Relaxed structures: C2/m NbTe2(20-1) on I41/amd WB(001)

3 cells of NbTe2(20-1) on 11 of WB(001), with [112] along [3-10]; the film is strained by +4.3% and −4.2% in the plane and +0.1% along its normal. The learned potential PET-MAD placed the film on the substrate, for up to three pairs of terminations. DFT then relaxed up to 6 Å on each side of the interface, with the rest of the substrate held and the rest of the film rigid, and the same atoms of each slab alone.

The interface (66 B, 18 Nb, 36 Te and 66 W atoms), relaxed in r2SCAN+rVV10:
186
Lattice="3.1234 9.3701 0 -9.3701 6.2467 0 0 0 38.4" pbc="T T F"
B -1.562 3.122 7.129
B -7.809 6.245 7.129
B -4.686 6.245 7.129
B -1.562 6.245 7.129
B 1.561 6.245 7.129
B -7.809 9.369 7.129
B -4.686 9.369 7.129
B -1.562 9.369 7.129
B 1.561 9.369 7.129
B -4.686 12.492 7.129
B -1.562 12.492 7.129
W -0.001 1.559 7.615
W -6.247 4.683 7.615
W -3.124 4.683 7.615
W -0.001 4.683 7.615
W -6.247 7.806 7.615
W -3.124 7.806 7.615
W -0.001 7.806 7.615
W -6.247 10.929 7.615
W -3.124 10.929 7.615
W -0.001 10.929 7.615
W -6.247 14.053 7.615
W -1.563 3.121 9.434
W -7.809 6.244 9.434
W -4.686 6.244 9.434
W -1.563 6.244 9.434
W 1.561 6.244 9.434
W -7.809 9.367 9.434
W -4.686 9.367 9.434
W -1.563 9.367 9.434
W 1.561 9.367 9.434
W -4.686 12.491 9.434
W -1.563 12.491 9.434
B -0.002 1.56 10.067
B -6.249 4.683 10.067
B -3.126 4.683 10.067
B -0.002 4.683 10.067
B -6.249 7.807 10.067
B -3.126 7.807 10.067
B -0.002 7.807 10.067
B -6.249 10.93 10.067
B -3.126 10.93 10.067
B -0.002 10.93 10.067
B -6.249 14.053 10.067
B -1.563 1.56 11.153
B -4.686 4.684 11.153
B -1.563 4.684 11.153
B 1.561 4.684 11.153
B -7.809 7.807 11.153
B -4.686 7.807 11.153
B -1.563 7.807 11.153
B 1.561 7.807 11.153
B -4.686 10.931 11.153
B -1.563 10.931 11.153
B -4.686 14.054 11.153
W -3.125 3.122 11.85
W -0.002 3.122 11.85
W -6.249 6.246 11.85
W -3.125 6.246 11.85
W -0.002 6.246 11.85
W -6.249 9.369 11.85
W -3.125 9.369 11.85
W -0.002 9.369 11.85
W 3.121 9.369 11.85
W -6.249 12.492 11.85
W -3.125 12.492 11.85
W -1.559 1.559 13.612
W -4.68 4.684 13.612
W -1.569 4.686 13.611
W 1.563 4.686 13.614
W -7.814 7.809 13.611
W -4.677 7.812 13.617
W -1.57 7.807 13.617
W 1.568 7.806 13.618
W -4.686 10.929 13.618
W -1.566 10.928 13.613
W -4.696 14.048 13.615
B -3.128 3.123 14.318
B 0 3.123 14.32
B -6.247 6.246 14.301
B -3.125 6.245 14.327
B 0 6.246 14.313
B -6.248 9.371 14.322
B -3.123 9.372 14.336
B -0.004 9.367 14.313
B 3.121 9.369 14.325
B -6.251 12.489 14.335
B -3.124 12.489 14.318
B 0 1.553 15.398
B -6.251 4.67 15.387
B -3.128 4.692 15.402
B -0.003 4.671 15.389
B -6.246 7.82 15.391
B -3.124 7.808 15.412
B -0.002 7.807 15.397
B -6.253 10.941 15.407
B -3.12 10.917 15.41
B -0.003 10.944 15.388
B -6.248 14.052 15.409
W -1.565 3.126 16.027
W -7.795 6.25 16.016
W -4.7 6.243 16.022
W -1.549 6.243 16.026
W 1.549 6.229 16.043
W -7.808 9.377 16.034
W -4.694 9.38 16.043
W -1.554 9.379 16.042
W 1.544 9.371 16.025
W -4.676 12.477 16.039
W -1.564 12.485 16.031
W -0.003 1.493 17.924
W -3.14 4.753 17.931
W -3.124 7.809 17.866
W -6.253 14.05 17.854
W -0.013 4.629 17.991
W -6.257 4.654 17.999
W -6.249 7.835 18.026
W -3.133 10.859 18.024
W -6.261 10.998 18.023
W -0.008 10.991 17.982
W 0.003 7.81 18.072
B -7.808 6.219 18.238
B -4.701 6.272 18.247
B -4.695 3.131 18.277
B -1.569 3.124 18.265
B -1.558 6.257 18.265
B 1.554 6.257 18.309
B -7.817 9.357 18.282
B -4.694 9.37 18.303
B -1.561 9.359 18.311
B 1.552 9.356 18.257
B -4.688 12.493 18.29
Te -0.018 0.567 20.583
Te -3.146 5.808 20.597
Te -3.067 2.189 20.691
Te -0.035 4.1 20.705
Te -6.265 4.425 20.769
Te -6.252 8.048 20.801
Te -6.254 11.862 20.9
Te 0.036 7.87 20.983
Te -3.118 10.113 20.955
Nb -5.246 14.428 22.432
Nb -2.336 7.592 22.502
Nb -1.785 12.114 22.549
Nb -2.065 4.129 22.617
Nb -5.039 6.156 22.591
Nb -8.475 8.52 22.601
Nb 1.273 10.071 22.584
Nb 0.83 5.602 22.686
Nb -5.441 9.736 22.667
Te -4.283 12.06 23.9
Te -1.162 9.787 24.011
Te 1.975 7.8 24.103
Te -7.302 6.535 24.359
Te -1.167 6.044 24.503
Te -4.198 8.093 24.492
Te -1.077 2.334 24.579
Te -4.171 4.372 24.554
Te -7.356 10.232 24.574
Te -0.044 8.238 27.322
Te -3.168 10.32 27.322
Te -6.291 12.403 27.322
Te -0.147 0.451 27.387
Te -3.27 2.534 27.387
Te -6.394 4.616 27.387
Te -0.104 4.402 27.862
Te -3.228 6.484 27.862
Te -6.351 8.566 27.862
Nb 1.161 6.645 29.22
Nb -1.962 8.727 29.22
Nb -5.086 10.809 29.22
Nb 0.911 10.084 29.306
Nb -2.212 12.166 29.306
Nb -5.336 14.248 29.306
Nb 0.65 2.071 29.353
Nb -2.473 4.154 29.353
Nb -5.597 6.236 29.353
Te -1.212 6.408 30.744
Te -4.335 8.49 30.744
Te -7.459 10.572 30.744
Te 1.952 8.229 31.226
Te -1.172 10.311 31.226
Te -4.295 12.394 31.226
Te -1.25 2.586 31.266
Te -4.373 4.668 31.266
Te -7.497 6.75 31.266

The strained slab of C2/m NbTe2(20-1) alone (18 Nb and 36 Te atoms), relaxed in r2SCAN+rVV10:
54
Lattice="3.1234 9.3701 0 -9.3701 6.2467 0 0 0 24" pbc="T T F"
Te -3.044 2.273 6.648
Te -6.133 4.314 6.648
Te 0.057 0.224 6.677
Te 0.012 3.909 6.705
Te -3.051 5.938 6.702
Te -6.248 7.99 6.832
Te 0.094 7.744 7.246
Te -3.048 9.813 7.28
Te -6.161 11.894 7.281
Nb 1.254 10.045 8.605
Nb -1.802 12.087 8.604
Nb -4.928 14.197 8.557
Nb -2.067 4.072 8.685
Nb -5.034 6.033 8.674
Nb -8.471 8.372 8.684
Nb 0.831 5.413 8.776
Nb -2.252 7.465 8.766
Nb -5.418 9.554 8.797
Te 2.054 7.703 10.06
Te -1.094 9.768 10.092
Te -4.206 11.864 10.057
Te -7.242 6.423 10.492
Te -1.058 2.221 10.628
Te -4.131 4.271 10.626
Te -1.081 5.871 10.686
Te -4.19 7.921 10.661
Te -7.349 10.066 10.685
Te -0.153 0.302 13.448
Te -3.277 2.385 13.448
Te -6.4 4.467 13.448
Te -0.051 8.089 13.383
Te -3.174 10.171 13.383
Te -6.298 12.254 13.383
Te -0.111 4.253 13.924
Te -3.234 6.335 13.924
Te -6.358 8.418 13.924
Nb 1.154 6.496 15.281
Nb -1.969 8.578 15.281
Nb -5.092 10.66 15.281
Nb -2.48 4.005 15.414
Nb -5.603 6.087 15.414
Nb -8.727 8.169 15.414
Nb 0.904 9.935 15.367
Nb -2.219 12.017 15.367
Nb -5.342 14.099 15.367
Te -1.218 6.259 16.805
Te -4.342 8.341 16.805
Te -7.465 10.423 16.805
Te -1.257 2.437 17.327
Te -4.38 4.519 17.327
Te -7.503 6.601 17.327
Te 1.945 8.08 17.288
Te -1.178 10.162 17.288
Te -4.302 12.245 17.288
